Crystal record: Ba2Pt2Pd2Sb3 (I-4m2)

Ba2Pt2Pd2Sb3 was derived from Ca2Pt2Pd2P3 (I-4m2; itself a constructed crystal) by replacing Ca by Ba, then replacing P by Sb.

Structure relaxed by r2SCAN in our DFT code. Relaxed separately: the hybrid HSE06 (our DFT code), PBEsol (our DFT code) and the machine-learned potential PET-MAD-S 1.6.

Computing times, on virtual CPUs of a shared AMD EPYC server
Method | k-points | One run
r2SCAN (our DFT code) | 8×8×8 | 3.3 min on 1 CPU
PBEsol (our DFT code) | 8×8×8 | 1.9 min on 1 CPU
r2SCAN+D3(BJ)-ATM (our DFT code) | 8×8×8 | 2 min on 1 CPU
OFR2 (VASP) | 8×8×8 | not given
HSE06 (our DFT code) | 8×8×8 | 2.3 min on 16 CPUs
HSE12s (our DFT code) | 8×8×8 | 2.2 min on 16 CPUs
PET-MAD-S 1.6 | n/a | under 1 s on 1 CPU
One run is the wall time to compute the 9-atom cell from scratch, at fixed geometry with those k-points, plus any analysis of its bands, orbitals and charges, which differs between methods.

HSE06 tends to make a metal's bands too wide and its moments too large, so a GGA is often nearer to measurement. The density of states is a broadened average over interpolated bands, and can be 20% or more from the value at the Fermi level itself.

Property | r2SCAN | HSE06 | PBEsol | PET-MAD-S 1.6
Formation energy (eV/atom) | −0.853 | −0.937 | −0.744 | −0.843
Volume per atom (Å³) | 25.62 | 25.50 | 24.81 | 25.59
Bulk modulus (GPa) | 81 | n/a | 86 | 80
Density of states at E_F (states/eV per atom) | 0.38 | 0.30 | 0.42 | n/a
Shear modulus (GPa) | 30 | n/a | 30 | 27
Debye temperature from elasticity (K) | 208 | n/a | 206 | 199
Highest phonon at Γ (cm⁻¹) | n/a | n/a | 204 | 193

It has no band gap in r2SCAN. It has none in HSE06 or HSE12s either.

At 0 K, PBEsol finds no imaginary vibration at the zone centre.

The crystal is tetragonal (I-4m2). Its primitive cell in extended XYZ format, in Å:
9
Lattice="0 -4.5945 0 -4.5945 0 0 2.2972 -2.2972 -10.9232" pbc="T T T"
Sb 0 -2.297 -5.462
Sb -2.297 -2.297 -1.52
Sb 0 -4.594 -9.403
Ba -2.297 -2.297 -8.064
Ba 0 -4.594 -2.859
Pd 0 -2.297 -0.005
Pd 0 -2.297 -10.918
Pt -2.297 -2.297 -4.164
Pt 0 -4.594 -6.759